Relaxed structures: Pnnm CaCl2(010) on P63/mmc MoTe2(0001)

5 cells of CaCl2(010) on 12 of MoTe2(0001), with [102] along [11-20]; the film is strained by +4.3% and −2.5% in the plane and −0.6% along its normal. The learned potential PET-MAD placed the film on the substrate, for up to three pairs of terminations. DFT then relaxed up to 6 Å on each side of the interface, with the rest of the substrate held and the rest of the film rigid, and the same atoms of each slab alone.

The interface (30 Ca, 60 Cl, 48 Mo and 96 Te atoms), relaxed in r2SCAN+rVV10:
234
Lattice="-10.6375 0 0 3.5458 -12.2831 0 0 0 60.48" pbc="T T F"
Te -5.324 -11.259 7.088
Te -1.778 -11.259 7.088
Te 1.768 -11.259 7.088
Te -7.097 -8.189 7.088
Te -3.551 -8.189 7.088
Te -0.005 -8.189 7.088
Te -8.87 -5.118 7.088
Te -5.324 -5.118 7.088
Te -1.778 -5.118 7.088
Te -7.097 -2.047 7.088
Te -3.551 -2.047 7.088
Te -0.005 -2.047 7.088
Mo -7.099 -10.235 8.878
Mo -3.553 -10.235 8.878
Mo -0.007 -10.235 8.878
Mo -5.326 -7.164 8.878
Mo -1.78 -7.164 8.878
Mo 1.766 -7.164 8.878
Mo -7.099 -4.094 8.878
Mo -3.553 -4.094 8.878
Mo -0.007 -4.094 8.878
Mo -8.871 -1.023 8.878
Mo -5.326 -1.023 8.878
Mo -1.78 -1.023 8.878
Te -5.325 -11.26 10.672
Te -1.779 -11.26 10.672
Te 1.767 -11.26 10.672
Te -7.098 -8.189 10.672
Te -3.552 -8.189 10.672
Te -0.006 -8.189 10.672
Te -8.87 -5.118 10.672
Te -5.325 -5.118 10.672
Te -1.779 -5.118 10.672
Te -7.098 -2.047 10.672
Te -3.552 -2.047 10.672
Te -0.006 -2.047 10.672
Te -7.092 -10.236 14.15
Te -3.546 -10.236 14.15
Te 0 -10.236 14.15
Te -5.319 -7.165 14.15
Te -1.773 -7.165 14.15
Te 1.773 -7.165 14.15
Te -7.092 -4.094 14.15
Te -3.546 -4.094 14.15
Te 0 -4.094 14.15
Te -8.865 -1.024 14.15
Te -5.319 -1.024 14.15
Te -1.773 -1.024 14.15
Mo -5.319 -11.259 15.945
Mo -1.773 -11.259 15.945
Mo 1.773 -11.259 15.945
Mo -7.092 -8.189 15.945
Mo -3.546 -8.189 15.945
Mo 0 -8.189 15.945
Mo -8.865 -5.118 15.945
Mo -5.319 -5.118 15.945
Mo -1.773 -5.118 15.945
Mo -7.092 -2.047 15.945
Mo -3.546 -2.047 15.945
Mo 0 -2.047 15.945
Te -7.092 -10.236 17.74
Te -3.546 -10.236 17.74
Te 0 -10.236 17.74
Te -5.319 -7.165 17.74
Te -1.773 -7.165 17.74
Te 1.773 -7.165 17.74
Te -7.092 -4.094 17.74
Te -3.546 -4.094 17.74
Te 0 -4.094 17.74
Te -8.865 -1.024 17.74
Te -5.319 -1.024 17.74
Te -1.773 -1.024 17.74
Te -5.319 -11.259 21.269
Te -1.773 -11.259 21.269
Te 1.773 -11.259 21.269
Te -7.092 -8.189 21.269
Te -3.546 -8.189 21.269
Te 0 -8.189 21.269
Te -8.865 -5.118 21.269
Te -5.319 -5.118 21.269
Te -1.773 -5.118 21.269
Te -7.092 -2.047 21.269
Te -3.546 -2.047 21.269
Te 0 -2.047 21.269
Mo -7.092 -10.236 23.065
Mo -3.546 -10.236 23.065
Mo 0 -10.236 23.065
Mo -5.319 -7.165 23.065
Mo -1.773 -7.165 23.065
Mo 1.773 -7.165 23.065
Mo -7.092 -4.094 23.065
Mo -3.546 -4.094 23.065
Mo 0 -4.094 23.065
Mo -8.865 -1.024 23.065
Mo -5.319 -1.024 23.065
Mo -1.773 -1.024 23.065
Te -5.319 -11.259 24.86
Te -1.773 -11.259 24.86
Te 1.773 -11.259 24.86
Te -7.092 -8.189 24.86
Te -3.546 -8.189 24.86
Te 0 -8.189 24.86
Te -8.865 -5.118 24.86
Te -5.319 -5.118 24.86
Te -1.773 -5.118 24.86
Te -7.092 -2.047 24.86
Te -3.546 -2.047 24.86
Te 0 -2.047 24.86
Te -7.077 -10.248 28.328
Te -3.535 -10.243 28.348
Te 0 -10.247 28.333
Te -1.784 -7.174 28.333
Te 1.784 -7.176 28.318
Te -7.067 -4.096 28.343
Te -3.549 -4.104 28.348
Te 0.002 -4.112 28.323
Te -8.852 -1.037 28.34
Te -1.777 -1.038 28.32
Te -5.313 -7.173 28.358
Te -5.319 -1.028 28.353
Mo -5.311 -11.269 30.131
Mo -1.768 -11.266 30.147
Mo 1.788 -11.277 30.111
Mo -7.099 -8.208 30.131
Mo -3.538 -8.203 30.148
Mo 0.004 -8.183 30.11
Mo -8.846 -5.128 30.108
Mo -1.771 -5.133 30.128
Mo -7.086 -2.059 30.149
Mo -3.538 -2.05 30.135
Mo -0.008 -2.061 30.112
Mo -5.314 -5.126 30.156
Te -7.09 -10.26 31.919
Te -3.544 -10.251 31.944
Te 0.031 -10.226 31.888
Te -5.332 -7.194 31.927
Te -1.756 -7.173 31.931
Te 1.767 -7.163 31.906
Te -7.099 -4.107 31.943
Te -3.529 -4.092 31.928
Te 0.021 -4.114 31.887
Te -8.888 -1.04 31.905
Te -5.305 -1.032 31.941
Te -1.763 -1.029 31.923
Cl -7.692 -8.334 35.174
Cl -4.125 -5.877 35.16
Cl -7.68 -0.944 35.235
Cl -0.671 -10.777 35.294
Cl -0.669 -3.328 35.302
Ca 1.852 -10.557 36.212
Ca -5.222 -8.105 36.194
Ca -1.679 -5.642 36.218
Ca -8.782 -3.181 36.22
Ca -5.217 -0.773 36.244
Cl -6.106 -10.625 37.094
Cl -2.561 -8.155 37.115
Cl 1.003 -5.719 37.072
Cl -6.098 -3.301 37.084
Cl -2.541 -0.788 37.116
Cl -2.583 -11.83 38.44
Cl 0.968 -9.346 38.415
Cl -6.133 -6.899 38.398
Cl -2.59 -4.449 38.424
Cl -9.657 -1.994 38.44
Ca -5.194 -11.843 39.344
Ca -1.645 -9.399 39.339
Ca 1.899 -6.93 39.34
Ca -5.195 -4.482 39.348
Ca -1.64 -2.027 39.343
Cl 2.886 -11.955 40.403
Cl -4.205 -9.498 40.403
Cl -0.66 -7.042 40.403
Cl -7.751 -4.585 40.403
Cl -4.205 -2.129 40.403
Cl -0.66 -10.726 41.492
Cl -7.752 -8.269 41.492
Cl -4.206 -5.812 41.492
Cl -0.66 -3.356 41.492
Cl -7.752 -0.899 41.492
Ca 1.902 -10.619 42.554
Ca -5.189 -8.163 42.554
Ca -1.644 -5.706 42.554
Ca -8.735 -3.25 42.554
Ca -5.189 -0.793 42.554
Cl -6.172 -10.516 43.615
Cl -2.626 -8.059 43.615
Cl 0.92 -5.603 43.615
Cl -6.172 -3.146 43.615
Cl -2.626 -0.69 43.615
Cl -2.627 -11.746 44.711
Cl 0.919 -9.289 44.711
Cl -6.173 -6.832 44.711
Cl -2.627 -4.376 44.711
Cl -9.718 -1.919 44.711
Ca -5.19 -11.85 45.772
Ca -1.644 -9.393 45.772
Ca 1.902 -6.936 45.772
Ca -5.19 -4.48 45.772
Ca -1.644 -2.023 45.772
Cl 2.886 -11.955 46.834
Cl -4.205 -9.498 46.834
Cl -0.66 -7.042 46.834
Cl -7.751 -4.585 46.834
Cl -4.205 -2.129 46.834
Cl -0.66 -10.726 47.923
Cl -7.752 -8.269 47.923
Cl -4.206 -5.812 47.923
Cl -0.66 -3.356 47.923
Cl -7.752 -0.899 47.923
Ca 1.896 -10.616 48.976
Ca -5.195 -8.159 48.976
Ca -1.65 -5.702 48.976
Ca -8.741 -3.246 48.976
Ca -5.195 -0.789 48.976
Cl -6.15 -10.558 49.975
Cl -2.604 -8.101 49.975
Cl 0.941 -5.645 49.975
Cl -6.15 -3.188 49.975
Cl -2.604 -0.732 49.975
Cl -2.579 -11.827 51.191
Cl 0.967 -9.371 51.191
Cl -6.124 -6.914 51.191
Cl -2.579 -4.457 51.191
Cl -9.67 -2.001 51.191
Ca -5.229 -11.793 52.174
Ca -1.683 -9.336 52.174
Ca 1.862 -6.88 52.174
Ca -5.229 -4.423 52.174
Ca -1.683 -1.967 52.174
Cl 3.06 -12.192 53.419
Cl -4.032 -9.736 53.419
Cl -0.486 -7.279 53.419
Cl -7.578 -4.822 53.419
Cl -4.032 -2.366 53.419

The strained slab of Pnnm CaCl2(010) alone (30 Ca and 60 Cl atoms), relaxed in r2SCAN+rVV10:
90
Lattice="-10.6375 0 0 3.5458 -12.2831 0 0 0 32" pbc="T T F"
Cl -0.481 -3.599 6.746
Cl -7.574 -1.141 6.745
Cl -0.497 -10.94 6.764
Cl -7.598 -8.48 6.768
Cl -4.055 -6.012 6.777
Ca 1.854 -10.551 7.996
Ca -5.244 -8.089 7.995
Ca -1.691 -5.643 7.994
Ca -8.777 -3.195 7.99
Ca -5.235 -0.729 7.989
Cl -6.12 -10.594 8.958
Cl -2.58 -8.139 8.961
Cl 0.969 -5.69 8.967
Cl -6.124 -3.221 8.972
Cl -2.575 -0.77 8.959
Cl -2.613 -11.783 10.189
Cl 0.934 -9.326 10.198
Cl -6.159 -6.869 10.199
Cl -2.608 -4.411 10.194
Cl -9.706 -1.953 10.183
Ca -5.208 -11.837 11.183
Ca -1.662 -9.38 11.183
Ca 1.883 -6.92 11.187
Ca -5.205 -4.467 11.185
Ca -1.661 -2.009 11.184
Cl 2.877 -11.947 12.24
Cl -4.215 -9.491 12.24
Cl -0.669 -7.034 12.24
Cl -7.76 -4.577 12.24
Cl -4.215 -2.121 12.24
Cl -0.669 -10.718 13.329
Cl -7.761 -8.261 13.329
Cl -4.215 -5.805 13.329
Cl -0.669 -3.348 13.329
Cl -7.761 -0.892 13.329
Ca 1.893 -10.612 14.391
Ca -5.199 -8.155 14.391
Ca -1.653 -5.699 14.391
Ca -8.744 -3.242 14.391
Ca -5.199 -0.785 14.391
Cl -6.181 -10.508 15.452
Cl -2.635 -8.052 15.452
Cl 0.91 -5.595 15.452
Cl -6.181 -3.138 15.452
Cl -2.635 -0.682 15.452
Cl -2.636 -11.738 16.548
Cl 0.91 -9.281 16.548
Cl -6.182 -6.825 16.548
Cl -2.636 -4.368 16.548
Cl -9.728 -1.911 16.548
Ca -5.199 -11.842 17.608
Ca -1.653 -9.385 17.608
Ca 1.893 -6.929 17.608
Ca -5.199 -4.472 17.608
Ca -1.653 -2.016 17.608
Cl 2.877 -11.947 18.67
Cl -4.215 -9.491 18.67
Cl -0.669 -7.034 18.67
Cl -7.76 -4.577 18.67
Cl -4.215 -2.121 18.67
Cl -0.669 -10.718 19.76
Cl -7.761 -8.261 19.76
Cl -4.215 -5.805 19.76
Cl -0.669 -3.348 19.76
Cl -7.761 -0.892 19.76
Ca 1.887 -10.608 20.813
Ca -5.205 -8.151 20.813
Ca -1.659 -5.695 20.813
Ca -8.75 -3.238 20.813
Ca -5.204 -0.781 20.813
Cl -6.159 -10.55 21.812
Cl -2.614 -8.094 21.812
Cl 0.932 -5.637 21.812
Cl -6.159 -3.18 21.812
Cl -2.614 -0.724 21.812
Cl -2.588 -11.82 23.027
Cl 0.958 -9.363 23.027
Cl -6.134 -6.906 23.027
Cl -2.588 -4.45 23.027
Cl -9.679 -1.993 23.027
Ca -5.238 -11.785 24.011
Ca -1.693 -9.329 24.011
Ca 1.853 -6.872 24.011
Ca -5.238 -4.415 24.011
Ca -1.693 -1.959 24.011
Cl 3.051 -12.184 25.255
Cl -4.041 -9.728 25.255
Cl -0.495 -7.271 25.255
Cl -7.587 -4.815 25.255
Cl -4.041 -2.358 25.255
